Relaxed surfaces of MnFeAl12 (Amm2)

Miller indices refer to the conventional cell with roughly a = 8.7 Å, b = 7.4 Å, c = 6.4 Å. A slab's termination, or an adsorbate's site, needn't be the most stable one. Unless it was free, the lattice is the bulk crystal's, which may come from another functional.

A (111) slab (24 Al, 2 Fe and 2 Mn atoms), relaxed in RPBE with the first 12 atoms held:
28
Lattice="4.9796 0 0 0.7298 10.1254 0 0 0 21.6453" pbc="T T F"
Al 3.404 2.886 9.416
Mn 4.242 5.337 9.575
Al 0.941 1.69 9.771
Al 3.499 0.108 9.874
Al 5.406 7.604 10.065
Al 1.696 4.988 10.202
Al 2.146 9.359 11.444
Al 3.404 6.763 11.574
Al 4.595 4.115 11.77
Al 2.167 2.537 11.87
Fe 4.584 9.009 12.074
Al 4.677 1.331 12.21
Al 2.153 1.593 7.243
Al 4.294 9.192 7.22
Al 2.749 4.854 7.551
Al 0.482 6.59 7.574
Al 0.375 3.652 7.796
Fe 4.577 1.26 7.88
Al 1.706 9.466 8.377
Al 2.977 7.264 8.712
Al 0.883 7.114 12.934
Al 2.129 4.885 13.256
Mn 3.532 2.959 13.795
Al 2.729 0.553 13.862
Al 3.377 7.813 14.075
Al 1.042 9.528 14.126
Al 0.982 2.639 14.422
Al 4.523 5.194 14.42

A (111) slab (24 Al, 2 Fe and 2 Mn atoms), relaxed in RPBE with the first 14 atoms held:
28
Lattice="4.9796 0 0 0.7298 10.1254 0 0 0 21.6453" pbc="T T F"
Al 2.153 1.593 5.993
Al 4.294 9.192 5.97
Al 2.749 4.854 6.301
Al 0.482 6.59 6.324
Al 0.375 3.652 6.546
Fe 4.577 1.26 6.63
Al 1.706 9.466 7.127
Al 2.977 7.264 7.462
Al 3.404 2.886 8.166
Mn 4.242 5.337 8.325
Al 0.941 1.69 8.521
Al 3.499 0.108 8.624
Al 5.406 7.604 8.815
Al 1.696 4.988 8.952
Al 3.348 6.805 10.239
Al 2.13 9.408 10.243
Al 4.54 4.169 10.523
Al 2.125 2.615 10.592
Fe 4.575 9.015 10.842
Al 4.604 1.347 10.955
Al 0.84 7.119 11.664
Al 2.118 4.932 12.03
Mn 3.495 2.982 12.533
Al 2.692 0.576 12.617
Al 3.338 7.801 12.786
Al 1.016 9.541 12.882
Al 0.947 2.664 13.147
Al 4.513 5.2 13.186

A (111) slab (24 Al, 2 Fe and 2 Mn atoms), relaxed in RPBE with the first 14 atoms held:
28
Lattice="4.9796 0 0 0.7298 10.1254 0 0 0 21.6453" pbc="T T F"
Al 0.982 2.639 5.974
Al 4.523 5.194 5.975
Al 3.377 7.813 6.32
Al 1.042 9.528 6.27
Al 2.729 0.553 6.533
Mn 3.532 2.959 6.6
Al 2.129 4.885 7.139
Al 0.883 7.114 7.461
Al 4.677 1.331 8.186
Fe 4.584 9.009 8.322
Al 2.167 2.537 8.526
Al 4.595 4.115 8.625
Al 3.404 6.763 8.821
Al 2.146 9.359 8.952
Al 1.724 4.948 10.218
Al 5.483 7.543 10.228
Al 3.539 0.045 10.516
Al 0.986 1.598 10.579
Mn 4.261 5.323 10.892
Al 3.474 2.863 10.963
Al 3.035 7.264 11.676
Al 1.713 9.416 12.038
Fe 4.613 1.233 12.49
Al 0.404 3.621 12.594
Al 0.527 6.617 12.785
Al 2.756 4.838 12.851
Al 2.184 1.574 13.118
Al 4.302 9.202 13.194

A (111) slab with H added as an adsorbate (24 Al, 2 Fe, 1 H and 2 Mn atoms), relaxed in RPBE with the first 14 atoms held:
29
Lattice="4.9796 0 0 0.7298 10.1254 0 0 0 21.6453" pbc="T T F"
Al 2.153 1.593 5.993
Al 4.294 9.192 5.97
Al 2.749 4.854 6.301
Al 0.482 6.59 6.324
Al 0.375 3.652 6.546
Fe 4.577 1.26 6.63
Al 1.706 9.466 7.127
Al 2.977 7.264 7.462
Al 3.404 2.886 8.166
Mn 4.242 5.337 8.325
Al 0.941 1.69 8.521
Al 3.499 0.108 8.624
Al 5.406 7.604 8.815
Al 1.696 4.988 8.952
Al 3.343 6.807 10.235
Al 2.115 9.397 10.222
Al 4.554 4.176 10.517
Al 2.124 2.615 10.595
Fe 4.559 9.026 10.86
Al 4.606 1.347 10.951
Al 0.821 7.117 11.663
Al 2.116 4.942 11.973
Al 2.682 0.527 12.541
Mn 3.433 2.958 12.61
Al 3.323 7.74 12.8
Al 1.038 9.532 12.871
Al 0.931 2.666 13.136
Al 4.493 5.193 13.174
H 2.621 2.947 14.043

A (111) slab with H added as an adsorbate (24 Al, 2 Fe, 1 H and 2 Mn atoms), relaxed in RPBE with the first 14 atoms held:
29
Lattice="4.9796 0 0 0.7298 10.1254 0 0 0 21.6453" pbc="T T F"
Al 2.153 1.593 5.993
Al 4.294 9.192 5.97
Al 2.749 4.854 6.301
Al 0.482 6.59 6.324
Al 0.375 3.652 6.546
Fe 4.577 1.26 6.63
Al 1.706 9.466 7.127
Al 2.977 7.264 7.462
Al 3.404 2.886 8.166
Mn 4.242 5.337 8.325
Al 0.941 1.69 8.521
Al 3.499 0.108 8.624
Al 5.406 7.604 8.815
Al 1.696 4.988 8.952
Al 3.335 6.795 10.238
Al 2.116 9.378 10.184
Al 4.558 4.166 10.531
Al 2.133 2.63 10.581
Al 4.621 1.334 10.939
Fe 4.556 9.026 10.883
Al 0.828 7.081 11.61
Al 2.126 4.934 12.092
Al 2.649 0.572 12.519
Mn 3.471 2.919 12.573
Al 3.34 7.724 12.805
Al 1.077 9.441 12.851
Al 0.903 2.693 13.116
Al 4.51 5.182 13.208
H 3.624 1.752 13.718

A (111) slab with H added as an adsorbate (24 Al, 2 Fe, 1 H and 2 Mn atoms), relaxed in RPBE with the first 14 atoms held:
29
Lattice="4.9796 0 0 0.7298 10.1254 0 0 0 21.6453" pbc="T T F"
Al 0.982 2.639 5.974
Al 4.523 5.194 5.975
Al 3.377 7.813 6.32
Al 1.042 9.528 6.27
Al 2.729 0.553 6.533
Mn 3.532 2.959 6.6
Al 2.129 4.885 7.139
Al 0.883 7.114 7.461
Al 4.677 1.331 8.186
Fe 4.584 9.009 8.322
Al 2.167 2.537 8.526
Al 4.595 4.115 8.625
Al 3.404 6.763 8.821
Al 2.146 9.359 8.952
Al 1.734 4.96 10.204
Al 5.485 7.546 10.229
Al 3.539 0.036 10.511
Al 0.996 1.594 10.586
Mn 4.27 5.313 10.896
Al 3.473 2.859 10.958
Al 3.042 7.252 11.666
Al 1.723 9.4 12.002
Al 0.424 3.667 12.519
Fe 4.683 1.257 12.581
Al 0.531 6.651 12.795
Al 2.748 4.84 12.85
Al 2.207 1.572 13.09
Al 4.321 9.185 13.177
H 0.462 1.388 13.987

A (111) slab with OH added as an adsorbate (24 Al, 2 Fe, 1 H, 2 Mn and 1 O atoms), relaxed in RPBE with the first 14 atoms held:
30
Lattice="4.9796 0 0 0.7298 10.1254 0 0 0 21.6453" pbc="T T F"
Al 0.982 2.639 5.974
Al 4.523 5.194 5.975
Al 3.377 7.813 6.32
Al 1.042 9.528 6.27
Al 2.729 0.553 6.533
Mn 3.532 2.959 6.6
Al 2.129 4.885 7.139
Al 0.883 7.114 7.461
Al 4.677 1.331 8.186
Fe 4.584 9.009 8.322
Al 2.167 2.537 8.526
Al 4.595 4.115 8.625
Al 3.404 6.763 8.821
Al 2.146 9.359 8.952
Al 1.711 4.952 10.202
Al 5.451 7.567 10.266
Al 3.543 0.102 10.473
Al 0.97 1.657 10.581
Mn 4.248 5.325 10.919
Al 3.458 2.877 10.959
Al 2.915 7.239 11.59
Al 1.745 9.482 11.961
Fe 4.594 1.237 12.489
Al 0.368 3.601 12.633
Al 0.536 6.438 12.772
Al 2.741 4.828 12.86
Al 2.175 1.619 13.138
Al 4.257 9.279 13.14
O 4.863 7.693 14.102
H 5.531 7.893 14.784

A (111) slab with OH added as an adsorbate (24 Al, 2 Fe, 1 H, 2 Mn and 1 O atoms), relaxed in RPBE with the first 14 atoms held:
30
Lattice="4.9796 0 0 0.7298 10.1254 0 0 0 21.6453" pbc="T T F"
Al 2.153 1.593 5.993
Al 4.294 9.192 5.97
Al 2.749 4.854 6.301
Al 0.482 6.59 6.324
Al 0.375 3.652 6.546
Fe 4.577 1.26 6.63
Al 1.706 9.466 7.127
Al 2.977 7.264 7.462
Al 3.404 2.886 8.166
Mn 4.242 5.337 8.325
Al 0.941 1.69 8.521
Al 3.499 0.108 8.624
Al 5.406 7.604 8.815
Al 1.696 4.988 8.952
Al 2.139 9.409 10.215
Al 3.364 6.788 10.257
Al 4.537 4.125 10.485
Al 2.14 2.56 10.59
Fe 4.582 9.01 10.883
Al 4.617 1.338 10.95
Al 0.934 7.125 11.591
Al 2.089 4.866 11.953
Mn 3.517 2.982 12.519
Al 2.745 0.609 12.676
Al 3.298 7.954 12.747
Al 1.057 9.55 12.872
Al 0.962 2.63 13.165
Al 4.549 5.114 13.154
O 3.936 6.717 14.089
H 3.261 6.527 14.768

A (111) slab with O added as an adsorbate (24 Al, 2 Fe, 2 Mn and 1 O atoms), relaxed in RPBE with the first 14 atoms held:
29
Lattice="4.9796 0 0 0.7298 10.1254 0 0 0 21.6453" pbc="T T F"
Al 0.982 2.639 5.974
Al 4.523 5.194 5.975
Al 3.377 7.813 6.32
Al 1.042 9.528 6.27
Al 2.729 0.553 6.533
Mn 3.532 2.959 6.6
Al 2.129 4.885 7.139
Al 0.883 7.114 7.461
Al 4.677 1.331 8.186
Fe 4.584 9.009 8.322
Al 2.167 2.537 8.526
Al 4.595 4.115 8.625
Al 3.404 6.763 8.821
Al 2.146 9.359 8.952
Al 1.745 4.964 10.216
Al 5.459 7.532 10.249
Al 3.563 0.02 10.523
Al 1.013 1.611 10.569
Al 3.516 2.826 10.894
Mn 4.27 5.323 10.912
Al 1.812 9.427 11.902
Al 3.152 7.2 12.116
Fe 4.653 1.239 12.484
Al 0.381 3.598 12.594
Al 2.786 4.659 12.842
Al 0.639 6.439 12.784
Al 2.195 1.627 13.112
Al 4.358 9.381 13.261
O 4.426 7.597 13.598

A (111) slab with O added as an adsorbate (24 Al, 2 Fe, 2 Mn and 1 O atoms), relaxed in RPBE with the first 14 atoms held:
29
Lattice="4.9796 0 0 0.7298 10.1254 0 0 0 21.6453" pbc="T T F"
Al 0.982 2.639 5.974
Al 4.523 5.194 5.975
Al 3.377 7.813 6.32
Al 1.042 9.528 6.27
Al 2.729 0.553 6.533
Mn 3.532 2.959 6.6
Al 2.129 4.885 7.139
Al 0.883 7.114 7.461
Al 4.677 1.331 8.186
Fe 4.584 9.009 8.322
Al 2.167 2.537 8.526
Al 4.595 4.115 8.625
Al 3.404 6.763 8.821
Al 2.146 9.359 8.952
Al 1.72 4.951 10.168
Al 5.483 7.557 10.21
Al 3.566 0.032 10.548
Al 1.025 1.428 10.608
Al 3.46 2.879 10.937
Mn 4.25 5.38 10.893
Al 2.913 7.373 11.488
Fe 4.557 1.263 12.483
Al 0.381 3.649 12.52
Al 0.542 6.537 12.738
Al 1.543 9.28 12.738
Al 2.73 4.935 12.794
Al 2.117 1.697 13.128
Al 4.07 9.412 13.336
O 5.31 8.096 13.703

A (111) slab with O added as an adsorbate (24 Al, 2 Fe, 2 Mn and 1 O atoms), relaxed in RPBE with the first 14 atoms held:
29
Lattice="4.9796 0 0 0.7298 10.1254 0 0 0 21.6453" pbc="T T F"
Al 2.153 1.593 5.993
Al 4.294 9.192 5.97
Al 2.749 4.854 6.301
Al 0.482 6.59 6.324
Al 0.375 3.652 6.546
Fe 4.577 1.26 6.63
Al 1.706 9.466 7.127
Al 2.977 7.264 7.462
Al 3.404 2.886 8.166
Mn 4.242 5.337 8.325
Al 0.941 1.69 8.521
Al 3.499 0.108 8.624
Al 5.406 7.604 8.815
Al 1.696 4.988 8.952
Al 3.311 6.817 10.194
Al 2.114 9.425 10.174
Al 2.068 2.798 10.627
Al 4.475 4.215 10.57
Al 4.606 1.356 10.919
Fe 4.559 8.963 10.866
Al 0.914 7.009 11.481
Al 2.704 0.576 12.526
Mn 3.532 2.96 12.522
Al 3.269 7.872 12.719
Al 2.281 5.099 12.764
Al 1.054 9.482 12.784
Al 0.993 2.562 13.148
Al 4.734 4.991 13.352
O 3.491 6.325 13.682

A (111) slab (24 Al, 2 Fe and 2 Mn atoms), relaxed in RPBE with the first 14 atoms held:
28
Lattice="4.9796 0 0 0.7298 10.1254 0 0 0 21.6453" pbc="T T F"
Al 0.982 2.639 5.974
Al 4.523 5.194 5.975
Al 3.377 7.813 6.32
Al 1.042 9.528 6.27
Al 2.729 0.553 6.533
Mn 3.532 2.959 6.6
Al 2.129 4.885 7.139
Al 0.883 7.114 7.461
Al 4.677 1.331 8.186
Fe 4.584 9.009 8.322
Al 2.167 2.537 8.526
Al 4.595 4.115 8.625
Al 3.404 6.763 8.821
Al 2.146 9.359 8.952
Al 1.728 4.945 10.22
Al 5.487 7.539 10.225
Al 3.541 0.04 10.519
Al 0.989 1.595 10.578
Mn 4.266 5.322 10.896
Al 3.478 2.86 10.96
Al 3.041 7.265 11.682
Al 1.717 9.414 12.036
Fe 4.615 1.232 12.49
Al 0.412 3.618 12.587
Al 0.535 6.618 12.785
Al 2.761 4.837 12.855
Al 2.187 1.571 13.118
Al 4.31 9.202 13.203

A (111) slab with CO added as an adsorbate (24 Al, 1 C, 2 Fe, 2 Mn and 1 O atoms), relaxed in RPBE with the first 14 atoms held:
30
Lattice="4.9796 0 0 0.7298 10.1254 0 0 0 21.6453" pbc="T T F"
Al 2.153 1.593 5.993
Al 4.294 9.192 5.97
Al 2.749 4.854 6.301
Al 0.482 6.59 6.324
Al 0.375 3.652 6.546
Fe 4.577 1.26 6.63
Al 1.706 9.466 7.127
Al 2.977 7.264 7.462
Al 3.404 2.886 8.166
Mn 4.242 5.337 8.325
Al 0.941 1.69 8.521
Al 3.499 0.108 8.624
Al 5.406 7.604 8.815
Al 1.696 4.988 8.952
Al 3.351 6.773 10.25
Al 2.12 9.376 10.195
Al 4.58 4.176 10.526
Al 2.143 2.64 10.584
Fe 4.557 9.028 10.866
Al 4.633 1.329 10.951
Al 0.848 7.092 11.569
Al 2.125 4.941 12.109
Al 2.668 0.519 12.498
Mn 3.465 2.932 12.702
Al 3.335 7.715 12.801
Al 1.07 9.449 12.845
Al 0.92 2.618 13.037
Al 4.531 5.247 13.154
C 3.387 2.72 14.499
O 3.338 2.597 15.669

A (111) slab with CO added as an adsorbate (24 Al, 1 C, 2 Fe, 2 Mn and 1 O atoms), relaxed in RPBE with the first 14 atoms held:
30
Lattice="4.9796 0 0 0.7298 10.1254 0 0 0 21.6453" pbc="T T F"
Al 2.153 1.593 5.993
Al 4.294 9.192 5.97
Al 2.749 4.854 6.301
Al 0.482 6.59 6.324
Al 0.375 3.652 6.546
Fe 4.577 1.26 6.63
Al 1.706 9.466 7.127
Al 2.977 7.264 7.462
Al 3.404 2.886 8.166
Mn 4.242 5.337 8.325
Al 0.941 1.69 8.521
Al 3.499 0.108 8.624
Al 5.406 7.604 8.815
Al 1.696 4.988 8.952
Al 2.083 9.318 10.101
Al 3.335 6.769 10.245
Al 2.169 2.725 10.567
Al 4.614 4.196 10.574
Fe 4.52 9.028 10.872
Al 4.68 1.302 10.962
Al 0.797 7.09 11.577
Al 2.212 5.016 12.22
Al 2.451 0.54 12.252
Mn 3.53 2.812 12.692
Al 3.289 7.781 12.778
Al 0.939 9.466 12.931
Al 0.979 2.82 13.08
Al 4.597 5.275 13.261
C 3.957 1.571 13.852
O 4.319 0.515 14.431

A (111) slab with C added as an adsorbate (24 Al, 1 C, 2 Fe and 2 Mn atoms), relaxed in RPBE with the first 14 atoms held:
29
Lattice="4.9796 0 0 0.7298 10.1254 0 0 0 21.6453" pbc="T T F"
Al 2.153 1.593 5.993
Al 4.294 9.192 5.97
Al 2.749 4.854 6.301
Al 0.482 6.59 6.324
Al 0.375 3.652 6.546
Fe 4.577 1.26 6.63
Al 1.706 9.466 7.127
Al 2.977 7.264 7.462
Al 3.404 2.886 8.166
Mn 4.242 5.337 8.325
Al 0.941 1.69 8.521
Al 3.499 0.108 8.624
Al 5.406 7.604 8.815
Al 1.696 4.988 8.952
Al 3.344 6.803 10.246
Al 2.122 9.381 10.207
Al 4.55 4.193 10.533
Al 2.129 2.605 10.611
Fe 4.566 9.025 10.824
Al 4.606 1.342 10.903
Al 0.818 7.154 11.676
Al 2.085 4.938 12.019
Al 2.692 0.504 12.539
Mn 3.485 2.922 12.605
Al 3.315 7.826 12.789
Al 0.98 9.669 12.902
C 4.445 1.408 13.212
Al 4.507 5.231 13.181
Al 1.017 2.739 13.273

A (111) slab with C added as an adsorbate (24 Al, 1 C, 2 Fe and 2 Mn atoms), relaxed in RPBE with the first 14 atoms held:
29
Lattice="4.9796 0 0 0.7298 10.1254 0 0 0 21.6453" pbc="T T F"
Al 0.982 2.639 5.974
Al 4.523 5.194 5.975
Al 3.377 7.813 6.32
Al 1.042 9.528 6.27
Al 2.729 0.553 6.533
Mn 3.532 2.959 6.6
Al 2.129 4.885 7.139
Al 0.883 7.114 7.461
Al 4.677 1.331 8.186
Fe 4.584 9.009 8.322
Al 2.167 2.537 8.526
Al 4.595 4.115 8.625
Al 3.404 6.763 8.821
Al 2.146 9.359 8.952
Al 1.723 4.971 10.226
Al 5.458 7.551 10.247
Al 3.555 0.034 10.516
Al 0.989 1.623 10.609
Mn 4.254 5.318 10.835
Al 3.483 2.859 10.939
Al 3.041 7.171 11.756
Al 1.774 9.393 11.977
Fe 4.661 1.248 12.574
Al 0.402 3.692 12.591
Al 0.552 6.499 12.771
Al 2.855 4.625 12.934
Al 2.144 1.449 13.233
C 3.65 2.774 13.206
Al 4.341 9.124 13.155

A (111) slab with N added as an adsorbate (24 Al, 2 Fe, 2 Mn and 1 N atoms), relaxed in RPBE with the first 14 atoms held:
29
Lattice="4.9796 0 0 0.7298 10.1254 0 0 0 21.6453" pbc="T T F"
Al 0.982 2.639 5.974
Al 4.523 5.194 5.975
Al 3.377 7.813 6.32
Al 1.042 9.528 6.27
Al 2.729 0.553 6.533
Mn 3.532 2.959 6.6
Al 2.129 4.885 7.139
Al 0.883 7.114 7.461
Al 4.677 1.331 8.186
Fe 4.584 9.009 8.322
Al 2.167 2.537 8.526
Al 4.595 4.115 8.625
Al 3.404 6.763 8.821
Al 2.146 9.359 8.952
Al 1.705 4.924 10.295
Al 5.438 7.538 10.265
Al 3.548 0.082 10.489
Al 1.003 1.645 10.588
Mn 4.229 5.332 10.875
Al 3.528 2.878 10.961
Al 2.911 7.249 11.624
Al 1.734 9.463 11.996
Fe 4.617 1.227 12.475
Al 0.358 3.557 12.831
Al 2.639 4.889 12.93
Al 5.427 6.651 12.917
Al 2.21 1.565 13.131
Al 4.304 9.188 13.159
N 4.423 5.121 13.268

A (111) slab with N added as an adsorbate (24 Al, 2 Fe, 2 Mn and 1 N atoms), relaxed in RPBE with the first 14 atoms held:
29
Lattice="4.9796 0 0 0.7298 10.1254 0 0 0 21.6453" pbc="T T F"
Al 2.153 1.593 5.993
Al 4.294 9.192 5.97
Al 2.749 4.854 6.301
Al 0.482 6.59 6.324
Al 0.375 3.652 6.546
Fe 4.577 1.26 6.63
Al 1.706 9.466 7.127
Al 2.977 7.264 7.462
Al 3.404 2.886 8.166
Mn 4.242 5.337 8.325
Al 0.941 1.69 8.521
Al 3.499 0.108 8.624
Al 5.406 7.604 8.815
Al 1.696 4.988 8.952
Al 3.366 6.807 10.244
Al 2.133 9.418 10.261
Al 4.529 4.145 10.497
Al 2.107 2.591 10.6
Fe 4.586 9.003 10.856
Al 4.562 1.341 10.953
Al 0.909 7.09 11.585
Al 2.12 4.897 12.02
Mn 3.501 2.989 12.512
Al 2.746 0.657 12.834
Al 3.358 7.671 12.875
Al 1.196 9.455 12.899
Al 0.933 2.659 13.158
Al 4.529 5.18 13.162
N 4.386 9.191 13.17

A (111) slab with N added as an adsorbate (24 Al, 2 Fe, 2 Mn and 1 N atoms), relaxed in RPBE with the first 14 atoms held:
29
Lattice="4.9796 0 0 0.7298 10.1254 0 0 0 21.6453" pbc="T T F"
Al 2.153 1.593 5.993
Al 4.294 9.192 5.97
Al 2.749 4.854 6.301
Al 0.482 6.59 6.324
Al 0.375 3.652 6.546
Fe 4.577 1.26 6.63
Al 1.706 9.466 7.127
Al 2.977 7.264 7.462
Al 3.404 2.886 8.166
Mn 4.242 5.337 8.325
Al 0.941 1.69 8.521
Al 3.499 0.108 8.624
Al 5.406 7.604 8.815
Al 1.696 4.988 8.952
Al 3.372 6.86 10.22
Al 2.103 9.381 10.23
Al 4.58 4.177 10.55
Al 2.156 2.559 10.563
Al 4.622 1.368 10.898
Fe 4.562 9.003 10.887
Al 2.09 4.858 11.832
Al 0.7 7.136 12.165
Mn 3.513 2.965 12.521
Al 2.733 0.592 12.578
Al 3.235 7.907 12.846
Al 1.05 9.687 12.854
Al 0.98 2.615 13.137
Al 4.249 4.944 13.555
N 4.471 6.736 13.593

A (111) slab with C added as an adsorbate (48 Al, 1 C, 4 Fe and 4 Mn atoms), relaxed in RPBE with the first 28 atoms held:
57
Lattice="9.9587 0 0 4.25 10.1258 0 0 0 21.6451" pbc="T T F"
Al 0.686 1.464 5.97
Al 5.666 1.464 5.97
Al 2.096 3.99 5.993
Al 7.076 3.99 5.993
Al 6.48 7.251 6.3
Al 11.459 7.251 6.3
Al 8.746 8.987 6.324
Al 13.726 8.987 6.324
Al 3.874 6.049 6.547
Al 8.853 6.049 6.547
Fe 4.652 3.657 6.63
Fe 9.631 3.657 6.63
Al 3.274 1.737 7.127
Al 8.253 1.737 7.127
Al 6.252 9.66 7.461
Al 11.232 9.66 7.461
Al 5.826 5.283 8.166
Al 10.805 5.283 8.166
Mn 4.987 7.734 8.325
Mn 9.966 7.734 8.325
Al 3.309 4.087 8.521
Al 8.288 4.087 8.521
Al 5.73 2.505 8.624
Al 10.71 2.505 8.624
Al 8.802 10.001 8.815
Al 13.782 10.001 8.815
Al 7.533 7.385 8.952
Al 12.512 7.385 8.952
Al 2.845 1.674 10.246
Al 7.834 1.652 10.2
Al 10.855 9.195 10.228
Al 5.897 9.204 10.254
Al 4.671 6.584 10.527
Al 9.686 6.57 10.528
Al 2.137 5.012 10.61
Al 7.098 5.005 10.595
Fe 5.401 1.286 10.84
Fe 10.34 1.302 10.842
Al 4.641 3.734 10.899
Al 9.594 3.745 10.94
Al 13.375 9.484 11.589
Al 8.4 9.558 11.722
Al 7.128 7.341 12.031
Al 12.106 7.309 12.069
Al 1.487 2.94 12.594
Al 6.581 2.901 12.556
Mn 5.722 5.318 12.586
Mn 10.725 5.359 12.553
Al 6.644 0 12.772
Al 1.631 0.11 12.813
Al 8.929 1.735 12.891
Al 3.972 1.953 12.888
Al 8.311 5.062 13.132
C 4.806 3.803 13.205
Al 4.725 7.628 13.178
Al 9.694 7.585 13.202
Al 3.187 5.075 13.3

A (111) slab with C added as an adsorbate (48 Al, 1 C, 4 Fe and 4 Mn atoms), relaxed in RPBE with the first 28 atoms held:
57
Lattice="9.9587 0 0 4.25 10.1258 0 0 0 21.6451" pbc="T T F"
Al 3.268 5.036 5.975
Al 8.247 5.036 5.975
Al 4.706 7.591 5.975
Al 9.686 7.591 5.975
Al 1.602 0.085 6.32
Al 6.582 0.085 6.32
Al 3.937 1.799 6.27
Al 8.917 1.799 6.27
Al 1.52 2.95 6.533
Al 6.5 2.95 6.533
Mn 5.697 5.355 6.6
Mn 10.677 5.355 6.6
Al 7.1 7.282 7.139
Al 12.079 7.282 7.139
Al 8.346 9.51 7.461
Al 13.325 9.51 7.461
Al 4.552 3.728 8.186
Al 9.532 3.728 8.186
Fe 5.374 1.28 8.321
Fe 10.353 1.28 8.321
Al 2.082 4.934 8.525
Al 7.061 4.934 8.525
Al 4.634 6.512 8.625
Al 9.614 6.512 8.625
Al 5.826 9.161 8.821
Al 10.805 9.161 8.821
Al 2.833 1.631 8.952
Al 7.813 1.631 8.952
Al 7.506 7.354 10.248
Al 12.488 7.358 10.196
Al 8.72 9.944 10.249
Al 13.724 9.946 10.226
Al 5.684 2.424 10.516
Al 10.656 2.451 10.515
Al 3.281 4.03 10.596
Al 8.218 3.988 10.598
Al 10.728 5.245 10.934
Al 5.75 5.272 10.94
Mn 4.953 7.73 10.853
Mn 9.981 7.697 10.877
Al 11.175 9.668 11.62
Al 6.2 9.582 11.762
Al 3.224 1.68 11.995
Al 8.215 1.699 12.061
Fe 9.554 3.645 12.52
Fe 4.636 3.647 12.552
Al 3.817 6.074 12.6
Al 8.876 6.058 12.57
Al 8.695 8.912 12.794
Al 13.679 9.031 12.776
Al 6.39 7.035 12.927
Al 11.456 7.272 12.863
Al 2.007 3.959 13.085
Al 5.625 1.398 13.165
Al 0.67 1.469 13.187
C 5.57 5.176 13.22
Al 7.162 3.935 13.289

A (111) slab with H added as an adsorbate (48 Al, 4 Fe, 1 H and 4 Mn atoms), relaxed in RPBE with the first 28 atoms held:
57
Lattice="9.9587 0 0 4.25 10.1258 0 0 0 21.6451" pbc="T T F"
Al 0.686 1.464 5.97
Al 5.666 1.464 5.97
Al 2.096 3.99 5.993
Al 7.076 3.99 5.993
Al 6.48 7.251 6.3
Al 11.459 7.251 6.3
Al 8.746 8.987 6.324
Al 13.726 8.987 6.324
Al 3.874 6.049 6.547
Al 8.853 6.049 6.547
Fe 4.652 3.657 6.63
Fe 9.631 3.657 6.63
Al 3.274 1.737 7.127
Al 8.253 1.737 7.127
Al 6.252 9.66 7.461
Al 11.232 9.66 7.461
Al 5.826 5.283 8.166
Al 10.805 5.283 8.166
Mn 4.987 7.734 8.325
Mn 9.966 7.734 8.325
Al 3.309 4.087 8.521
Al 8.288 4.087 8.521
Al 5.73 2.505 8.624
Al 10.71 2.505 8.624
Al 8.802 10.001 8.815
Al 13.782 10.001 8.815
Al 7.533 7.385 8.952
Al 12.512 7.385 8.952
Al 2.864 1.667 10.226
Al 7.838 1.675 10.23
Al 5.893 9.204 10.232
Al 10.866 9.209 10.231
Al 4.695 6.571 10.523
Al 9.644 6.577 10.525
Al 2.122 5.012 10.588
Al 7.102 5.024 10.601
Fe 10.378 1.294 10.843
Fe 5.395 1.29 10.867
Al 4.635 3.743 10.946
Al 9.588 3.743 10.956
Al 8.403 9.496 11.657
Al 13.391 9.517 11.663
Al 12.084 7.344 11.949
Al 7.101 7.328 12.074
Al 1.559 2.926 12.544
Mn 5.716 5.371 12.55
Al 6.543 2.972 12.606
Mn 10.774 5.361 12.591
Al 1.654 0.032 12.789
Al 6.637 0.027 12.792
Al 3.952 1.81 12.87
Al 8.927 1.797 12.867
Al 3.281 5.066 13.125
Al 8.305 5.05 13.164
Al 4.691 7.593 13.192
Al 9.724 7.585 13.192
H 11.556 5.396 14.036

A (111) slab with H added as an adsorbate (48 Al, 4 Fe, 1 H and 4 Mn atoms), relaxed in RPBE with the first 28 atoms held:
57
Lattice="9.9587 0 0 4.25 10.1258 0 0 0 21.6451" pbc="T T F"
Al 0.686 1.464 5.97
Al 5.666 1.464 5.97
Al 2.096 3.99 5.993
Al 7.076 3.99 5.993
Al 6.48 7.251 6.3
Al 11.459 7.251 6.3
Al 8.746 8.987 6.324
Al 13.726 8.987 6.324
Al 3.874 6.049 6.547
Al 8.853 6.049 6.547
Fe 4.652 3.657 6.63
Fe 9.631 3.657 6.63
Al 3.274 1.737 7.127
Al 8.253 1.737 7.127
Al 6.252 9.66 7.461
Al 11.232 9.66 7.461
Al 5.826 5.283 8.166
Al 10.805 5.283 8.166
Mn 4.987 7.734 8.325
Mn 9.966 7.734 8.325
Al 3.309 4.087 8.521
Al 8.288 4.087 8.521
Al 5.73 2.505 8.624
Al 10.71 2.505 8.624
Al 8.802 10.001 8.815
Al 13.782 10.001 8.815
Al 7.533 7.385 8.952
Al 12.512 7.385 8.952
Al 2.85 1.652 10.198
Al 7.854 1.67 10.214
Al 5.877 9.185 10.238
Al 10.888 9.213 10.229
Al 4.675 6.56 10.521
Al 9.665 6.577 10.535
Al 2.119 5.036 10.581
Al 7.1 5.016 10.591
Fe 5.398 1.292 10.867
Fe 10.377 1.297 10.87
Al 4.589 3.73 10.946
Al 9.62 3.752 10.939
Al 8.408 9.458 11.588
Al 13.377 9.526 11.684
Al 12.078 7.351 12.045
Al 7.102 7.316 12.085
Al 6.562 2.956 12.512
Mn 10.728 5.378 12.536
Al 1.586 2.983 12.593
Mn 5.735 5.312 12.57
Al 1.659 0.006 12.781
Al 6.619 0.033 12.798
Al 3.9 1.685 12.836
Al 8.94 1.847 12.878
Al 3.294 5.092 13.133
Al 8.325 5.056 13.135
Al 4.713 7.575 13.192
Al 9.694 7.59 13.212
H 5.556 4.118 13.689
